Relaxed point defects in LiNbO2 (P63/mmc)

Each is one defect in a periodic cell, named by the atoms that it adds and removes. Nearby atoms may have rearranged, and its site needn't be the most stable one. Unless it was free, the lattice is the bulk crystal's, which may come from another functional.

One interstitial Br atom (BrLi24Nb24O48, charge -1), loosely relaxed in r2SCAN:
97
Lattice="8.7097 5.0285 0 0 10.0571 0 0 0 10.4361" pbc="T T T"
Li 4.518 2.621 0.103
Li 3.539 9.824 0.101
Li 6.089 10.051 0.081
Br 1.498 10.878 0.799
O 5.809 3.362 1.347
O 1.452 5.863 1.334
O 4.353 5.876 1.344
O 7.22 5.877 1.329
O 8.688 13.375 1.333
O 2.936 3.407 1.398
O 2.937 8.357 1.355
O 5.824 8.381 1.393
O 8.69 8.413 1.354
O 4.41 10.918 1.404
O 7.262 10.898 1.352
Nb 2.946 1.705 2.715
Nb 1.451 4.2 2.687
Nb 4.361 4.208 2.699
Nb 7.255 4.195 2.662
Nb 2.909 6.702 2.679
Nb 5.801 6.708 2.686
Nb 8.675 6.727 2.679
Nb 1.454 9.177 2.69
Nb 4.367 9.22 2.712
Nb 7.259 9.226 2.7
Nb 5.819 11.74 2.704
Nb 8.708 11.728 2.672
O 1.444 0.844 4.004
O 2.896 3.365 4.04
O 5.811 3.363 4.01
O 1.445 5.869 4.001
O 4.352 5.875 4.012
O 7.246 5.863 3.999
O 2.906 8.376 4.027
O 5.801 8.382 4.035
O 8.708 8.389 4.016
O 7.262 10.902 4.014
O 8.688 13.404 3.991
O 4.358 10.898 4.054
Li 1.392 2.5 5.318
Li 2.839 5.006 5.307
Li 5.722 5.032 5.284
Li 8.629 5.044 5.257
Li 1.393 7.499 5.272
Li 4.288 7.546 5.322
Li 7.175 7.56 5.313
Li 8.652 10.023 5.296
Li 2.873 10.075 5.344
Li 7.17 12.545 5.264
Li 5.707 10.057 5.373
Li 4.288 12.529 5.366
O 7.108 4.19 6.414
O 2.816 6.66 6.437
O 8.582 6.715 6.432
O 1.26 9.155 6.359
O 8.611 11.658 6.421
O 1.389 4.152 6.477
O 4.269 4.201 6.483
O 5.699 6.746 6.471
O 7.185 9.198 6.498
O 5.74 11.727 6.521
O 4.25 9.285 6.631
O 2.872 11.669 6.628
Nb 8.515 13.332 7.73
Nb 5.716 3.385 7.817
Nb 1.379 5.843 7.811
Nb 4.261 5.93 7.828
Nb 7.142 5.876 7.786
Nb 8.677 8.33 7.832
Nb 2.649 8.377 7.777
Nb 1.276 10.745 7.778
Nb 7.214 10.859 7.831
Nb 2.865 3.37 7.886
Nb 5.749 8.402 7.909
Nb 4.387 10.96 8.077
O 2.864 10.082 8.887
O 7.1 4.181 9.136
O 8.573 6.633 9.137
O 0.994 9.003 9.128
O 1.399 4.244 9.199
O 4.335 4.351 9.181
O 2.793 6.747 9.199
O 5.758 6.698 9.202
O 7.352 9.186 9.2
O 8.618 11.68 9.16
O 5.877 11.804 9.227
O 3.199 2.159 9.422
O 4.859 9.258 9.485
Li 8.346 4.842 10.275
Li 1.78 2.937 10.384
Li 0.025 5.024 10.421
Li 5.714 5.088 10.415
Li 2.94 5.192 10.425
Li 7.292 7.534 10.417
Li 1.383 7.554 10.395
Li 4.436 7.564 10.412
Li 7.264 12.533 10.426

One interstitial Br atom (BrLi24Nb24O48, charge +1), loosely relaxed in r2SCAN:
97
Lattice="8.7097 5.0285 0 0 10.0571 0 0 0 10.4361" pbc="T T T"
Li 1.452 2.545 0.005
Li 4.311 2.49 0.04
Li 0.051 5.06 0.033
Li 2.9 5.06 0.013
Li 5.836 5.113 0.047
Li 8.682 5.115 0.047
Li 1.495 7.519 0.04
Li 4.355 7.573 0.005
Li 7.258 7.593 0.022
Li 2.907 10.087 0.014
Li 5.755 10.087 0.033
O 1.456 0.881 1.241
O 0.004 3.389 1.239
O 2.899 3.386 1.237
O 5.806 3.388 1.236
O 4.349 5.909 1.239
O -0.001 8.417 1.237
O 2.906 8.413 1.237
O 5.8 8.417 1.239
O 7.257 10.923 1.236
O 1.464 5.89 1.253
O 7.258 5.924 1.259
O 4.341 10.919 1.253
Nb 0.004 1.72 2.58
Nb 2.911 1.716 2.584
Nb 1.455 4.224 2.589
Nb 4.352 4.224 2.571
Nb 7.259 4.227 2.587
Nb 0.002 6.735 2.573
Nb 2.897 6.741 2.584
Nb 5.804 6.748 2.579
Nb 7.259 9.248 2.58
Nb 1.456 9.253 2.571
Nb 4.353 9.252 2.588
Nb 5.806 11.764 2.573
O 1.491 0.896 3.916
O 0.005 3.383 3.935
O 2.907 3.393 3.933
O 5.772 3.372 3.891
O 1.444 5.899 3.935
O 4.315 5.923 3.917
O 7.257 5.94 3.898
O 0.033 8.401 3.891
O 2.898 8.421 3.933
O 5.8 8.411 3.935
O 4.36 10.928 3.934
O 7.257 10.889 3.918
Li 0.353 0.257 5.144
Li 5.46 5.286 5.142
Li 4.368 2.531 5.178
Li 1.505 2.604 5.179
Li 0.054 4.987 5.185
Li 2.833 5.067 5.181
Li 1.437 7.556 5.179
Li 4.301 7.632 5.178
Li 7.258 7.57 5.176
Li 5.753 10.013 5.183
Li 2.975 10.094 5.18
Li 7.255 12.111 5.244
Br 7.26 4.209 6.054
O 0.011 1.72 6.488
O 2.896 1.699 6.473
O 1.444 4.213 6.47
O 4.291 4.223 6.478
O 0.058 6.675 6.52
O 2.911 6.727 6.473
O 5.797 6.748 6.488
O 4.364 9.239 6.466
O 7.259 9.208 6.468
O 1.518 9.255 6.478
O 5.748 11.704 6.521
Nb 1.469 0.878 7.822
Nb 0.008 3.364 7.818
Nb 2.861 3.376 7.815
Nb 1.484 5.868 7.832
Nb 4.338 5.903 7.821
Nb 2.947 8.405 7.815
Nb 5.796 8.394 7.817
Nb 4.321 10.895 7.831
Nb 5.619 3.421 7.921
Nb 7.258 5.964 7.886
Nb 0.195 8.45 7.922
Nb 7.258 10.769 7.88
O 7.261 12.62 8.26
O 1.461 4.193 9.148
O 2.939 6.725 9.15
O 0.029 1.74 9.17
O 2.87 1.698 9.151
O 4.274 4.242 9.197
O 5.78 6.769 9.168
O 4.349 9.22 9.15
O 7.259 9.188 9.181
O 1.539 9.273 9.199
O 7.261 4.502 9.295
O 0.242 6.601 9.268
O 5.567 11.629 9.263
Li 7.261 12.628 10.387

One interstitial Br atom (BrLi24Nb24O48, atomic moments summing to 1 μB), loosely relaxed in r2SCAN:
97
Lattice="8.7097 5.0285 0 0 10.0571 0 0 0 10.4361" pbc="T T T"
Li 4.306 2.497 0.023
Li 0.046 5.062 0.017
Li 2.894 5.068 0.004
Li 5.834 5.117 0.028
Li 8.683 5.118 0.03
Li 1.496 7.523 0.023
Li 7.256 7.589 0.003
Li 5.753 10.085 0.019
O 1.457 0.883 1.243
O 0.004 3.393 1.242
O 2.896 3.387 1.243
O 5.806 3.389 1.236
O 4.349 5.912 1.244
O 0.001 8.418 1.236
O 2.907 8.414 1.24
O 5.8 8.42 1.242
O 7.256 10.922 1.237
O 1.465 5.891 1.254
O 7.258 5.926 1.258
O 4.339 10.92 1.255
Nb 0.004 1.723 2.577
Nb 2.911 1.717 2.584
Nb 1.454 4.224 2.59
Nb 4.353 4.226 2.569
Nb 7.258 4.229 2.581
Nb 0.002 6.736 2.57
Nb 2.899 6.743 2.586
Nb 5.804 6.75 2.578
Nb 7.259 9.248 2.58
Nb 1.457 9.255 2.569
Nb 4.353 9.253 2.589
Nb 5.806 11.767 2.57
O 1.489 0.896 3.912
O 0.004 3.386 3.933
O 2.908 3.394 3.931
O 5.77 3.375 3.88
O 1.446 5.901 3.933
O 4.321 5.922 3.918
O 7.256 5.947 3.883
O 0.037 8.4 3.878
O 2.899 8.421 3.932
O 5.801 8.413 3.932
O 4.358 10.929 3.929
O 7.258 10.893 3.913
Li 0.37 0.258 5.163
Li 4.375 2.527 5.198
Li 1.503 2.604 5.198
Li 0.054 4.989 5.2
Li 2.836 5.065 5.203
Li 5.453 5.286 5.169
Li 1.439 7.556 5.197
Li 4.308 7.626 5.201
Li 7.26 7.559 5.195
Li 5.751 10.013 5.199
Li 2.977 10.093 5.198
Li 7.253 12.104 5.261
Br 7.278 4.209 6.029
O 0.022 1.73 6.464
O 2.885 1.694 6.466
O 1.444 4.216 6.464
O 4.283 4.21 6.47
O 0.068 6.662 6.503
O 2.927 6.717 6.477
O 5.804 6.764 6.47
O 1.531 9.248 6.468
O 4.36 9.233 6.46
O 7.263 9.207 6.46
O 5.746 11.669 6.48
Nb 1.46 0.875 7.828
Nb 0.009 3.362 7.82
Nb 2.852 3.369 7.825
Nb 1.492 5.868 7.836
Nb 4.366 5.888 7.843
Nb 2.951 8.398 7.82
Nb 5.8 8.394 7.822
Nb 4.324 10.895 7.829
Nb 5.581 3.413 7.935
Nb 7.267 5.966 7.89
Nb 0.197 8.448 7.914
Nb 7.253 10.771 7.869
O 7.251 12.625 8.203
O 2.864 1.695 9.166
O 0.034 1.755 9.199
O 1.449 4.198 9.163
O 4.242 4.256 9.242
O 2.94 6.729 9.165
O 5.77 6.781 9.199
O 4.349 9.22 9.163
O 7.26 9.197 9.187
O 1.541 9.269 9.212
O 7.267 4.484 9.302
O 0.227 6.608 9.267
O 5.576 11.626 9.277
Li 1.449 2.548 10.429
Li 4.354 7.573 10.427
Li 2.907 10.09 10.433
Li 7.259 12.634 10.351

One interstitial Br atom (BrLi24Nb24O48, charge +1), loosely relaxed in HSE06:
97
Lattice="8.7097 5.0285 0 0 10.0571 0 0 0 10.4361" pbc="T T T"
Li 1.451 2.544 0.006
Li 0.052 5.065 0.036
Li 2.902 5.06 0.017
Li 5.841 5.112 0.048
Li 8.676 5.113 0.048
Li 1.493 7.516 0.042
Li 4.356 7.573 0.006
Li 7.258 7.594 0.026
Li 2.905 10.087 0.016
Li 5.754 10.092 0.035
Li 4.314 12.544 0.042
O 1.454 0.88 1.258
O 0.003 3.391 1.256
O 2.899 3.385 1.254
O 5.807 3.388 1.257
O 1.464 5.891 1.27
O 4.351 5.909 1.257
O 7.257 5.923 1.278
O 2.905 8.413 1.253
O 5.801 8.418 1.256
O 4.341 10.919 1.27
O 7.257 10.924 1.258
O 8.709 13.446 1.257
Nb 0.003 1.721 2.58
Nb 2.911 1.715 2.583
Nb 1.455 4.224 2.587
Nb 4.353 4.223 2.571
Nb 7.259 4.226 2.59
Nb 0.002 6.737 2.575
Nb 2.897 6.744 2.583
Nb 5.804 6.749 2.58
Nb 7.258 9.248 2.581
Nb 1.456 9.252 2.572
Nb 4.352 9.251 2.587
Nb 5.806 11.766 2.575
O 1.487 0.894 3.899
O 0.005 3.385 3.918
O 2.908 3.392 3.914
O 5.776 3.375 3.877
O 1.446 5.9 3.917
O 4.318 5.922 3.9
O 7.257 5.938 3.883
O 0.03 8.404 3.877
O 2.898 8.42 3.915
O 5.8 8.412 3.918
O 4.359 10.928 3.916
O 7.257 10.893 3.903
Li 0.36 0.262 5.142
Li 5.452 5.29 5.14
Li 4.369 2.529 5.175
Li 1.507 2.606 5.176
Li 0.056 4.987 5.183
Li 2.833 5.067 5.178
Li 1.436 7.555 5.176
Li 4.3 7.634 5.175
Li 7.258 7.571 5.174
Li 5.75 10.013 5.182
Li 2.976 10.093 5.177
Li 7.256 12.102 5.245
Br 7.26 4.212 6.061
O 0.011 1.72 6.504
O 2.897 1.698 6.489
O 1.445 4.213 6.487
O 4.292 4.223 6.496
O 0.06 6.675 6.536
O 2.91 6.725 6.49
O 5.798 6.748 6.504
O 4.363 9.24 6.484
O 7.258 9.208 6.487
O 1.518 9.255 6.496
O 5.748 11.704 6.537
Nb 1.469 0.879 7.822
Nb 0.008 3.365 7.818
Nb 2.865 3.376 7.815
Nb 1.483 5.867 7.833
Nb 4.339 5.904 7.82
Nb 2.944 8.403 7.815
Nb 5.796 8.391 7.817
Nb 4.323 10.898 7.832
Nb 5.619 3.411 7.921
Nb 7.257 5.966 7.881
Nb 0.192 8.443 7.921
Nb 7.257 10.774 7.883
O 7.261 12.62 8.252
O 2.871 1.697 9.133
O 1.461 4.193 9.13
O 2.937 6.723 9.132
O 4.349 9.22 9.131
O 0.028 1.74 9.152
O 4.271 4.244 9.178
O 5.781 6.768 9.15
O 7.258 9.185 9.163
O 1.541 9.274 9.179
O 7.26 4.504 9.282
O 0.243 6.601 9.256
O 5.567 11.629 9.252
Li 7.261 12.632 10.384

One interstitial Br atom (BrLi24Nb24O48, atomic moments summing to 0.9 μB), loosely relaxed in HSE06:
97
Lattice="8.7097 5.0285 0 0 10.0571 0 0 0 10.4361" pbc="T T T"
Li 4.311 2.498 0.02
Li 0.044 5.065 0.018
Li 2.892 5.069 0.008
Li 5.842 5.115 0.024
Li 8.68 5.119 0.03
Li 1.492 7.522 0.023
Li 7.254 7.584 0.001
Li 5.754 10.089 0.02
O 1.457 0.881 1.258
O 0.003 3.395 1.26
O 2.896 3.385 1.259
O 5.806 3.389 1.253
O 1.465 5.892 1.27
O 4.349 5.912 1.262
O 7.257 5.926 1.273
O 0.003 8.418 1.254
O 2.908 8.412 1.254
O 5.801 8.422 1.257
O 4.341 10.921 1.27
O 7.258 10.924 1.258
Nb 0.003 1.723 2.577
Nb 2.912 1.716 2.583
Nb 1.455 4.227 2.589
Nb 4.353 4.225 2.57
Nb 7.261 4.227 2.582
Nb 0.003 6.738 2.571
Nb 2.9 6.744 2.586
Nb 5.804 6.751 2.577
Nb 1.459 9.252 2.568
Nb 4.353 9.252 2.587
Nb 7.258 9.252 2.581
Nb 5.806 11.767 2.571
O 1.487 0.893 3.894
O 0.004 3.387 3.915
O 2.908 3.392 3.914
O 5.774 3.377 3.864
O 1.448 5.901 3.917
O 4.325 5.918 3.903
O 7.255 5.945 3.865
O 0.036 8.402 3.862
O 2.899 8.42 3.916
O 5.801 8.415 3.915
O 4.358 10.929 3.911
O 7.259 10.901 3.899
Li 0.385 0.266 5.164
Li 1.503 2.605 5.197
Li 0.055 4.989 5.201
Li 2.836 5.061 5.205
Li 5.444 5.285 5.176
Li 1.436 7.556 5.195
Li 4.31 7.626 5.202
Li 7.259 7.553 5.197
Li 5.749 10.016 5.201
Li 2.981 10.093 5.197
Li 4.382 12.584 5.2
Li 7.247 12.097 5.266
Br 7.295 4.219 6.028
O 0.028 1.73 6.478
O 2.888 1.697 6.487
O 1.443 4.215 6.484
O 4.282 4.209 6.499
O 0.071 6.663 6.519
O 2.923 6.715 6.5
O 5.801 6.758 6.492
O 4.36 9.23 6.479
O 7.259 9.202 6.482
O 1.534 9.252 6.491
O 5.744 11.661 6.489
Nb 1.464 0.877 7.827
Nb 0.005 3.361 7.82
Nb 2.852 3.373 7.829
Nb 1.483 5.865 7.837
Nb 4.359 5.885 7.845
Nb 2.949 8.403 7.821
Nb 5.798 8.387 7.823
Nb 4.325 10.896 7.828
Nb 7.271 5.972 7.884
Nb 0.185 8.448 7.91
Nb 7.25 10.778 7.87
Nb 5.578 3.406 7.951
O 7.249 12.628 8.18
O 2.868 1.694 9.146
O 1.444 4.199 9.145
O 2.932 6.729 9.143
O 4.349 9.22 9.144
O 0.04 1.753 9.183
O 4.224 4.27 9.227
O 5.762 6.772 9.178
O 7.256 9.191 9.167
O 1.543 9.273 9.185
O 7.282 4.484 9.289
O 0.223 6.609 9.256
O 5.581 11.618 9.263
Li 7.261 12.642 10.341
Li 1.447 2.547 10.43
Li 4.356 7.569 10.426
Li 2.908 10.09 10.435

One interstitial Br atom (BrLi24Nb24O48, charge -1), loosely relaxed in HSE06:
97
Lattice="8.7097 5.0285 0 0 10.0571 0 0 0 10.4361" pbc="T T T"
Li 4.515 2.62 0.1
Li 3.542 9.824 0.09
Li 6.093 10.048 0.079
Br 1.491 10.881 0.816
O 7.217 5.876 1.348
O 8.687 13.374 1.347
O 2.93 3.405 1.413
O 5.804 3.358 1.363
O 1.453 5.866 1.351
O 4.353 5.877 1.361
O 2.938 8.359 1.375
O 5.823 8.381 1.412
O 8.688 8.416 1.374
O 4.405 10.913 1.425
O 7.259 10.897 1.37
Nb 2.95 1.708 2.714
Nb 1.448 4.204 2.689
Nb 4.359 4.208 2.699
Nb 7.252 4.191 2.661
Nb 2.91 6.705 2.68
Nb 5.799 6.708 2.688
Nb 8.669 6.732 2.678
Nb 1.455 9.17 2.687
Nb 4.369 9.218 2.714
Nb 7.259 9.228 2.704
Nb 5.818 11.738 2.705
Nb 8.705 11.727 2.671
O 1.444 0.844 3.985
O 2.895 3.368 4.024
O 5.809 3.362 3.995
O 1.445 5.874 3.987
O 4.352 5.873 3.997
O 7.246 5.859 3.984
O 2.908 8.376 4.013
O 5.804 8.38 4.023
O 8.708 8.392 4.003
O 4.359 10.898 4.04
O 7.262 10.904 4
O 8.686 13.403 3.973
Li 1.391 2.499 5.323
Li 2.839 5.01 5.313
Li 5.72 5.031 5.289
Li 8.628 5.042 5.259
Li 1.391 7.499 5.277
Li 4.288 7.545 5.329
Li 7.178 7.558 5.32
Li 8.652 10.022 5.302
Li 2.872 10.077 5.346
Li 7.165 12.544 5.268
Li 5.706 10.056 5.381
Li 4.286 12.529 5.372
O 7.102 4.189 6.428
O 8.587 6.711 6.45
O 1.252 9.15 6.371
O 8.606 11.655 6.436
O 1.393 4.152 6.495
O 4.267 4.204 6.5
O 2.815 6.665 6.456
O 5.701 6.749 6.489
O 7.187 9.196 6.518
O 5.736 11.724 6.542
O 2.876 11.667 6.649
O 4.251 9.29 6.654
Nb 8.514 13.333 7.726
Nb 5.714 3.381 7.817
Nb 1.377 5.844 7.809
Nb 4.266 5.933 7.827
Nb 7.146 5.876 7.784
Nb 8.68 8.329 7.833
Nb 2.639 8.386 7.776
Nb 1.281 10.731 7.779
Nb 7.212 10.861 7.831
Nb 2.867 3.37 7.887
Nb 5.752 8.398 7.912
Nb 4.381 10.96 8.082
O 2.865 10.081 8.886
O 7.105 4.18 9.114
O 8.583 6.627 9.12
O 0.999 9.005 9.107
O 8.617 11.685 9.138
O 1.401 4.24 9.18
O 4.334 4.349 9.162
O 2.787 6.747 9.176
O 5.761 6.696 9.183
O 7.35 9.185 9.183
O 5.878 11.807 9.207
O 3.207 2.159 9.414
O 4.869 9.267 9.479
Li 8.347 4.836 10.261
Li 1.793 2.941 10.375
Li 0.026 5.025 10.411
Li 5.711 5.087 10.405
Li 2.941 5.199 10.416
Li 7.296 7.532 10.41
Li 1.384 7.558 10.382
Li 4.441 7.572 10.402
Li 7.262 12.531 10.419
